Relaxed structures from a DFT study of W on Mo's site at the 1/2⟨111⟩ 71° mixed dislocation in Mo (Im-3m)

They can include metastable forms and reference structures, such as a clean host or a free molecule. Learned potentials proposed many of the starting structures, and made any amorphous part.

The defect in the dipole's cell (Mo608W), relaxed in PBEsol with the first 423 atoms held:
609
Lattice="37.2058 0 -0.4518 1.2365 31.0146 0.4354 0 0 8.1315" pbc="T T T"
Mo 36.503 13.11 -0.17
Mo 32.739 15.192 -0.154
Mo 21.181 4.267 -0.144
Mo 25.13 6.333 -0.12
Mo 32.86 6.316 -0.112
Mo 17.371 6.608 -0.111
Mo 28.992 8.49 -0.117
Mo 36.648 8.634 -0.127
Mo 21.357 8.67 -0.1
Mo 32.789 10.741 -0.128
Mo 25.204 10.775 -0.101
Mo 28.992 12.929 -0.115
Mo 21.506 13.174 -0.055
Mo 25.257 15.262 -0.067
Mo 13.905 9.036 0.001
Mo 17.725 11.089 -0.047
Mo 14.124 13.567 0.037
Mo 17.855 15.637 0.018
Mo 21.602 17.72 0.013
Mo 10.41 11.468 0.111
Mo 10.399 15.875 0.106
Mo 21.81 22.249 0.071
Mo 22.092 26.64 0.133
Mo 6.924 9.01 0.228
Mo 6.688 13.537 0.182
Mo 2.95 15.581 0.2
Mo 22.271 30.952 0.219
Mo 3.434 6.584 0.337
Mo 3.089 11.046 0.273
Mo 3.693 2.279 0.429
Mo 7.634 4.643 0.438
Mo 7.77 0.3 0.521
Mo 15.705 0.194 0.643
Mo 11.747 2.535 0.604
Mo 19.779 2.158 0.719
Mo 15.888 4.507 0.737
Mo 11.963 6.821 0.708
Mo 35.222 15.301 0.719
Mo 23.794 4.17 0.767
Mo 27.705 6.286 0.785
Mo 35.445 6.386 0.794
Mo 19.969 6.503 0.786
Mo 31.546 8.502 0.784
Mo 23.896 8.584 0.795
Mo 16.336 8.886 0.841
Mo 27.727 10.72 0.792
Mo 35.31 10.815 0.764
Mo 20.198 10.967 0.831
Mo 31.505 12.939 0.774
Mo 23.987 13.062 0.827
Mo 27.742 15.172 0.808
Mo 16.582 13.432 0.902
Mo 20.321 15.509 0.894
Mo 24.059 17.587 0.887
Mo 9.275 9.206 1.041
Mo 12.848 11.391 0.952
Mo 9.16 13.642 1.036
Mo 12.898 15.846 0.98
Mo 16.654 17.957 0.961
Mo 9.136 18.08 1.014
Mo 20.443 20.052 0.958
Mo 5.331 20.204 1.024
Mo 12.914 20.298 0.997
Mo 16.745 22.435 0.993
Mo 9.094 22.517 1.004
Mo 20.672 24.516 1.003
Mo 12.935 24.733 1.003
Mo 16.847 26.849 1.021
Mo 9.049 26.926 0.991
Mo 12.955 29.146 1.013
Mo 5.542 11.198 1.137
Mo 5.418 15.718 1.07
Mo 20.862 28.861 1.069
Mo 6.079 6.699 1.244
Mo 1.978 8.735 1.219
Mo 1.771 13.242 1.159
Mo 2.253 4.361 1.279
Mo 6.379 2.417 1.367
Mo 10.411 0.344 1.469
Mo 10.405 4.759 1.465
Mo 18.37 0.067 1.57
Mo 22.428 2.039 1.639
Mo 14.434 2.425 1.569
Mo 37.691 15.438 1.589
Mo 18.549 4.379 1.656
Mo 30.28 6.28 1.691
Mo 22.553 6.41 1.687
Mo 14.726 6.717 1.691
Mo 26.442 8.519 1.693
Mo 34.1 8.553 1.686
Mo 18.83 8.77 1.719
Mo 30.258 10.707 1.687
Mo 22.694 10.862 1.719
Mo 26.483 12.975 1.71
Mo 34.012 13.005 1.66
Mo 30.241 15.144 1.683
Mo 15.277 11.234 1.798
Mo 19.039 13.299 1.776
Mo 22.786 15.382 1.77
Mo 26.517 17.452 1.752
Mo 19.135 17.845 1.843
Mo 22.916 19.93 1.836
Mo 11.562 9.219 1.891
Mo 11.65 13.653 1.893
Mo 7.902 15.827 1.942
Mo 15.384 15.757 1.855
Mo 11.649 18.09 1.903
Mo 15.437 20.244 1.889
Mo 7.852 20.278 1.916
Mo 19.283 22.349 1.888
Mo 11.648 22.529 1.905
Mo 7.78 24.703 1.9
Mo 15.511 24.686 1.909
Mo 19.46 26.752 1.932
Mo 11.648 26.949 1.905
Mo 7.714 29.086 1.871
Mo 15.577 29.082 1.937
Mo 7.973 11.368 1.982
Mo 4.231 13.387 2.03
Mo 4.138 17.908 1.959
Mo 0.83 6.478 2.149
Mo 4.482 8.855 2.097
Mo 0.609 10.919 2.105
Mo 4.919 4.491 2.198
Mo 8.834 6.815 2.218
Mo 5.109 0.192 2.293
Mo 9.07 2.532 2.331
Mo 13.05 0.301 2.416
Mo 17.114 2.289 2.507
Mo 13.177 4.653 2.495
Mo 36.503 13.11 2.54
Mo 21.181 4.267 2.567
Mo 25.13 6.333 2.59
Mo 32.86 6.316 2.599
Mo 17.371 6.608 2.6
Mo 28.992 8.49 2.594
Mo 36.648 8.634 2.584
Mo 21.357 8.67 2.61
Mo 32.789 10.741 2.583
Mo 25.204 10.775 2.61
Mo 28.992 12.929 2.596
Mo 32.739 15.192 2.556
Mo 25.257 15.262 2.644
Mo 13.905 9.036 2.712
Mo 17.725 11.089 2.663
Mo 21.506 13.174 2.656
Mo 14.124 13.567 2.748
Mo 17.855 15.637 2.729
Mo 21.602 17.72 2.723
Mo 10.41 11.467 2.822
Mo 10.399 15.875 2.816
Mo 6.629 18.014 2.839
Mo 14.158 18.044 2.789
Mo 17.947 20.157 2.78
Mo 10.383 20.311 2.812
Mo 21.81 22.249 2.781
Mo 6.541 22.465 2.813
Mo 14.199 22.5 2.805
Mo 18.088 24.609 2.811
Mo 10.36 24.739 2.807
Mo 22.092 26.64 2.843
Mo 14.244 26.919 2.819
Mo 10.339 29.147 2.796
Mo 6.924 9.01 2.939
Mo 6.688 13.537 2.893
Mo 2.95 15.581 2.911
Mo 18.212 28.98 2.86
Mo 22.271 30.952 2.93
Mo 3.434 6.584 3.047
Mo 3.089 11.046 2.983
Mo 3.693 2.279 3.139
Mo 7.634 4.643 3.148
Mo 7.77 0.3 3.232
Mo 11.747 2.535 3.315
Mo 15.705 0.194 3.353
Mo 19.779 2.158 3.43
Mo 15.888 4.507 3.448
Mo 11.963 6.821 3.419
Mo 35.222 15.301 3.429
Mo 23.794 4.17 3.477
Mo 27.705 6.286 3.495
Mo 35.445 6.386 3.505
Mo 19.969 6.503 3.497
Mo 31.546 8.502 3.495
Mo 23.896 8.584 3.505
Mo 27.727 10.72 3.502
Mo 35.31 10.815 3.475
Mo 20.198 10.967 3.542
Mo 31.505 12.939 3.485
Mo 23.987 13.062 3.537
Mo 27.742 15.172 3.518
Mo 16.336 8.886 3.552
Mo 16.582 13.432 3.612
Mo 20.321 15.509 3.605
Mo 24.059 17.587 3.598
Mo 12.848 11.391 3.662
Mo 9.16 13.642 3.746
Mo 12.898 15.846 3.691
Mo 16.654 17.957 3.672
Mo 9.136 18.08 3.725
Mo 20.443 20.052 3.668
Mo 5.331 20.204 3.735
Mo 12.914 20.298 3.707
Mo 16.745 22.435 3.704
Mo 9.094 22.517 3.714
Mo 20.672 24.516 3.713
Mo 12.935 24.733 3.714
Mo 16.847 26.849 3.732
Mo 9.049 26.926 3.701
Mo 12.955 29.146 3.724
Mo 9.274 9.205 3.752
Mo 5.542 11.198 3.848
Mo 5.418 15.718 3.78
Mo 20.862 28.861 3.78
Mo 1.978 8.735 3.929
Mo 1.771 13.242 3.869
Mo 2.253 4.361 3.99
Mo 6.079 6.699 3.954
Mo 6.379 2.417 4.078
Mo 10.411 0.344 4.179
Mo 10.405 4.759 4.176
Mo 18.37 0.067 4.28
Mo 22.428 2.039 4.349
Mo 14.434 2.425 4.279
Mo 37.691 15.438 4.299
Mo 18.549 4.379 4.367
Mo 30.28 6.28 4.402
Mo 22.553 6.41 4.398
Mo 14.726 6.717 4.402
Mo 26.442 8.519 4.404
Mo 34.1 8.553 4.396
Mo 18.83 8.77 4.429
Mo 30.258 10.707 4.397
Mo 22.694 10.862 4.429
Mo 26.483 12.975 4.42
Mo 34.012 13.005 4.37
Mo 30.241 15.144 4.393
Mo 15.277 11.234 4.509
Mo 19.039 13.299 4.487
Mo 22.786 15.382 4.48
Mo 26.517 17.452 4.462
Mo 22.916 19.93 4.547
Mo 11.562 9.219 4.602
Mo 11.65 13.653 4.603
Mo 15.384 15.757 4.565
Mo 19.135 17.845 4.553
Mo 11.649 18.09 4.613
Mo 15.437 20.244 4.6
Mo 7.852 20.278 4.627
Mo 19.283 22.349 4.599
Mo 11.648 22.529 4.616
Mo 7.78 24.703 4.61
Mo 15.511 24.686 4.619
Mo 19.46 26.752 4.642
Mo 11.648 26.949 4.616
Mo 7.714 29.086 4.581
Mo 15.577 29.082 4.647
Mo 7.973 11.368 4.693
Mo 4.231 13.387 4.741
Mo 7.902 15.827 4.653
Mo 4.138 17.908 4.669
Mo 4.482 8.855 4.808
Mo 0.609 10.919 4.816
Mo 4.919 4.491 4.909
Mo 0.83 6.478 4.86
Mo 8.834 6.815 4.928
Mo 5.109 0.192 5.004
Mo 9.07 2.532 5.041
Mo 13.05 0.301 5.126
Mo 17.114 2.289 5.218
Mo 13.177 4.653 5.205
Mo 21.181 4.267 5.277
Mo 25.13 6.333 5.301
Mo 32.86 6.316 5.309
Mo 17.371 6.608 5.31
Mo 28.992 8.49 5.304
Mo 36.648 8.634 5.294
Mo 21.357 8.67 5.321
Mo 32.788 10.741 5.293
Mo 25.204 10.775 5.32
Mo 28.992 12.929 5.307
Mo 36.503 13.11 5.251
Mo 32.739 15.192 5.267
Mo 13.905 9.036 5.422
Mo 17.725 11.089 5.374
Mo 21.506 13.174 5.366
Mo 25.257 15.262 5.354
Mo 17.855 15.637 5.439
Mo 21.602 17.721 5.434
Mo 10.41 11.467 5.532
Mo 14.124 13.567 5.459
Mo 10.399 15.875 5.527
Mo 14.158 18.044 5.5
Mo 17.947 20.157 5.49
Mo 10.383 20.311 5.522
Mo 21.81 22.249 5.492
Mo 6.541 22.465 5.524
Mo 14.199 22.5 5.516
Mo 18.088 24.609 5.522
Mo 10.36 24.739 5.518
Mo 14.244 26.919 5.529
Mo 10.339 29.147 5.507
Mo 6.924 9.01 5.649
Mo 6.688 13.537 5.603
Mo 2.95 15.581 5.621
Mo 6.629 18.014 5.55
Mo 22.092 26.64 5.554
Mo 18.212 28.98 5.57
Mo 22.271 30.952 5.64
Mo 3.089 11.046 5.694
Mo 3.693 2.279 5.85
Mo 3.434 6.584 5.758
Mo 7.77 0.3 5.942
Mo 7.634 4.642 5.859
Mo 11.747 2.535 6.025
Mo 15.705 0.194 6.064
Mo 19.779 2.158 6.14
Mo 11.963 6.821 6.129
Mo 35.222 15.301 6.14
Mo 23.794 4.17 6.188
Mo 15.888 4.507 6.158
Mo 27.705 6.286 6.206
Mo 35.445 6.386 6.215
Mo 19.969 6.503 6.207
Mo 31.546 8.502 6.205
Mo 23.896 8.584 6.216
Mo 27.727 10.72 6.213
Mo 35.31 10.815 6.185
Mo 31.505 12.939 6.195
Mo 23.987 13.062 6.248
Mo 27.742 15.172 6.229
Mo 16.336 8.886 6.262
Mo 20.198 10.967 6.252
Mo 16.582 13.432 6.323
Mo 20.321 15.509 6.315
Mo 24.059 17.587 6.308
Mo 12.848 11.39 6.373
Mo 12.898 15.846 6.401
Mo 16.654 17.957 6.382
Mo 9.136 18.08 6.435
Mo 20.443 20.052 6.379
Mo 5.331 20.204 6.445
Mo 12.914 20.298 6.418
Mo 16.745 22.435 6.415
Mo 9.094 22.517 6.425
Mo 20.672 24.516 6.424
Mo 12.935 24.733 6.424
Mo 16.847 26.849 6.442
Mo 9.049 26.926 6.412
Mo 12.955 29.146 6.434
Mo 9.274 9.206 6.463
Mo 9.16 13.642 6.457
Mo 5.418 15.718 6.491
Mo 20.862 28.861 6.49
Mo 1.978 8.735 6.64
Mo 5.542 11.198 6.558
Mo 1.771 13.242 6.58
Mo 2.253 4.361 6.7
Mo 6.079 6.699 6.665
Mo 6.379 2.417 6.789
Mo 10.411 0.344 6.89
Mo 10.405 4.758 6.887
Mo 18.37 0.067 6.991
Mo 14.434 2.425 6.99
Mo 37.691 15.438 7.009
Mo 22.428 2.039 7.06
Mo 18.549 4.379 7.078
Mo 30.28 6.28 7.113
Mo 22.553 6.41 7.109
Mo 14.726 6.717 7.113
Mo 26.442 8.519 7.115
Mo 34.1 8.553 7.107
Mo 18.83 8.77 7.14
Mo 30.258 10.707 7.108
Mo 22.694 10.862 7.14
Mo 26.483 12.975 7.131
Mo 34.012 13.005 7.081
Mo 30.241 15.144 7.104
Mo 15.277 11.234 7.22
Mo 19.039 13.299 7.198
Mo 22.786 15.382 7.191
Mo 26.517 17.452 7.172
Mo 11.562 9.219 7.313
Mo 11.65 13.653 7.314
Mo 15.384 15.757 7.276
Mo 19.135 17.845 7.264
Mo 11.649 18.09 7.324
Mo 22.916 19.93 7.257
Mo 15.437 20.244 7.311
Mo 7.852 20.278 7.338
Mo 19.283 22.349 7.31
Mo 11.648 22.529 7.327
Mo 7.78 24.703 7.321
Mo 15.511 24.686 7.33
Mo 11.648 26.949 7.327
Mo 7.714 29.086 7.292
Mo 7.973 11.368 7.404
Mo 7.902 15.827 7.364
Mo 4.138 17.908 7.38
Mo 19.46 26.752 7.353
Mo 15.577 29.082 7.358
Mo 4.482 8.855 7.519
Mo 0.609 10.919 7.527
Mo 4.231 13.387 7.452
Mo 4.919 4.491 7.62
Mo 0.83 6.478 7.571
Mo 8.834 6.815 7.639
Mo 5.109 0.192 7.715
Mo 13.05 0.301 7.837
Mo 9.07 2.532 7.752
Mo 17.114 2.289 7.929
Mo 13.177 4.653 7.916
Mo 14.158 18.044 8.211
Mo 17.947 20.157 8.201
Mo 10.383 20.311 8.233
Mo 6.541 22.465 8.235
Mo 14.199 22.5 8.227
Mo 18.088 24.609 8.233
Mo 10.36 24.739 8.229
Mo 14.244 26.919 8.24
Mo 10.339 29.147 8.218
Mo 6.629 18.014 8.261
Mo 18.212 28.98 8.281
Mo 25.063 1.937 -0.149
Mo 32.927 1.934 -0.082
Mo 28.992 4.07 -0.117
Mo 36.82 4.25 -0.085
Mo 25.364 19.785 -0.009
Mo 25.916 24.301 0.098
Mo 26.208 28.593 0.22
Mo 30.241 26.26 0.325
Mo 30.229 30.677 0.321
Mo 34.262 28.602 0.421
Mo 38.205 30.953 0.424
Mo 34.56 24.32 0.543
Mo 35.098 19.82 0.651
Mo 31.365 21.809 0.749
Mo 27.684 1.874 0.776
Mo 35.569 2.032 0.842
Mo 31.591 4.093 0.797
Mo 31.481 17.375 0.753
Mo 27.792 19.628 0.837
Mo 24.305 22.133 0.948
Mo 5.072 28.987 0.946
Mo 1.457 22.284 1.021
Mo 5.196 24.632 0.994
Mo 1.181 26.657 0.961
Mo 1.665 17.776 1.082
Mo 28.681 24.197 1.081
Mo 24.754 26.511 1.052
Mo 24.936 30.825 1.146
Mo 28.895 28.484 1.186
Mo 32.871 30.72 1.268
Mo 2.436 0.066 1.365
Mo 33.007 26.377 1.352
Mo 36.949 28.741 1.361
Mo 37.551 19.973 1.516
Mo 37.207 24.434 1.452
Mo 33.953 17.482 1.607
Mo 33.716 22.008 1.559
Mo 30.302 1.873 1.703
Mo 26.396 4.1 1.68
Mo 34.199 4.157 1.713
Mo 30.23 19.549 1.678
Mo 26.736 21.982 1.787
Mo 3.993 22.384 1.916
Mo 23.27 24.411 1.9
Mo 3.821 26.768 1.874
Mo 27.467 26.365 2.005
Mo 23.527 28.73 1.992
Mo 27.591 30.717 2.084
Mo 1.021 2.149 2.216
Mo 31.571 28.489 2.171
Mo 35.532 30.827 2.205
Mo 31.807 24.2 2.286
Mo 35.723 26.528 2.301
Mo 36.158 22.164 2.401
Mo 36.411 17.632 2.469
Mo 32.668 19.649 2.517
Mo 25.063 1.937 2.562
Mo 32.926 1.934 2.628
Mo 28.992 4.071 2.594
Mo 36.82 4.25 2.626
Mo 28.991 17.364 2.607
Mo 29.078 21.799 2.609
Mo 25.364 19.785 2.701
Mo 2.414 28.869 2.735
Mo 2.826 20.1 2.846
Mo 25.917 24.301 2.809
Mo 2.604 24.541 2.802
Mo 6.442 26.862 2.786
Mo 26.208 28.593 2.931
Mo 30.238 26.26 3.035
Mo 30.23 30.675 3.032
Mo 34.263 28.604 3.13
Mo 38.206 30.953 3.134
Mo 34.564 24.319 3.253
Mo 35.098 19.82 3.361
Mo 27.685 1.873 3.486
Mo 31.591 4.093 3.508
Mo 31.481 17.375 3.463
Mo 27.792 19.628 3.548
Mo 31.365 21.812 3.458
Mo 35.569 2.032 3.553
Mo 24.305 22.132 3.658
Mo 1.457 22.284 3.732
Mo 5.196 24.632 3.705
Mo 1.181 26.657 3.672
Mo 5.072 28.987 3.657
Mo 1.665 17.776 3.792
Mo 28.681 24.196 3.792
Mo 24.754 26.511 3.762
Mo 28.894 28.483 3.896
Mo 24.936 30.825 3.856
Mo 32.872 30.72 3.979
Mo 2.436 0.066 4.075
Mo 33.011 26.377 4.061
Mo 36.948 28.741 4.071
Mo 37.552 19.973 4.226
Mo 37.208 24.434 4.162
Mo 33.953 17.481 4.317
Mo 33.716 22.007 4.269
Mo 30.301 1.873 4.413
Mo 26.396 4.1 4.391
Mo 34.199 4.157 4.423
Mo 30.23 19.55 4.388
Mo 26.736 21.982 4.498
Mo 3.993 22.384 4.626
Mo 23.27 24.411 4.61
Mo 3.821 26.769 4.584
Mo 27.467 26.364 4.716
Mo 23.528 28.73 4.702
Mo 27.591 30.717 4.794
Mo 1.021 2.149 4.926
Mo 31.573 28.487 4.88
Mo 35.533 30.829 4.916
Mo 31.815 24.202 4.995
Mo 35.722 26.528 5.012
Mo 36.159 22.163 5.112
Mo 36.41 17.632 5.18
Mo 32.668 19.649 5.227
Mo 25.063 1.937 5.272
Mo 32.927 1.934 5.339
Mo 28.992 4.071 5.304
Mo 36.82 4.25 5.336
Mo 28.991 17.364 5.317
Mo 29.078 21.799 5.319
Mo 25.364 19.785 5.412
Mo 2.415 28.869 5.446
Mo 25.916 24.301 5.519
Mo 2.604 24.541 5.512
Mo 6.442 26.862 5.497
Mo 2.826 20.1 5.556
Mo 26.208 28.593 5.641
Mo 30.242 26.261 5.747
Mo 30.23 30.676 5.742
Mo 34.262 28.605 5.842
Mo 38.205 30.953 5.845
Mo 34.565 24.316 5.964
Mo 35.099 19.819 6.072
Mo 27.685 1.874 6.196
Mo 31.591 4.093 6.218
Mo 31.481 17.375 6.174
Mo 31.365 21.811 6.167
Mo 35.569 2.032 6.264
Mo 27.792 19.627 6.258
Mo 24.305 22.133 6.369
Mo 1.457 22.283 6.443
Mo 5.196 24.632 6.415
Mo 1.183 26.657 6.382
Mo 5.072 28.987 6.367
Mo 1.665 17.776 6.503
Mo 28.68 24.196 6.503
Mo 24.754 26.511 6.473
Mo 28.894 28.483 6.606
Mo 24.936 30.825 6.567
Mo 32.871 30.723 6.689
Mo 2.436 0.066 6.786
W 33.01 26.378 6.771
Mo 36.949 28.741 6.781
Mo 37.552 19.973 6.937
Mo 37.207 24.434 6.873
Mo 33.953 17.482 7.028
Mo 33.716 22.006 6.98
Mo 30.301 1.873 7.124
Mo 26.396 4.1 7.101
Mo 34.199 4.157 7.134
Mo 30.23 19.55 7.098
Mo 26.736 21.982 7.209
Mo 3.994 22.384 7.337
Mo 23.27 24.411 7.321
Mo 3.821 26.768 7.294
Mo 27.465 26.365 7.426
Mo 23.527 28.73 7.413
Mo 27.591 30.717 7.505
Mo 1.021 2.149 7.637
Mo 31.572 28.492 7.592
Mo 35.532 30.828 7.627
Mo 31.809 24.196 7.709
Mo 35.721 26.529 7.722
Mo 36.159 22.163 7.823
Mo 36.41 17.631 7.89
Mo 32.668 19.649 7.938
Mo 28.991 17.364 8.028
Mo 29.078 21.799 8.03
Mo 2.605 24.541 8.223
Mo 6.442 26.862 8.208
Mo 2.415 28.869 8.156
Mo 2.826 20.1 8.267
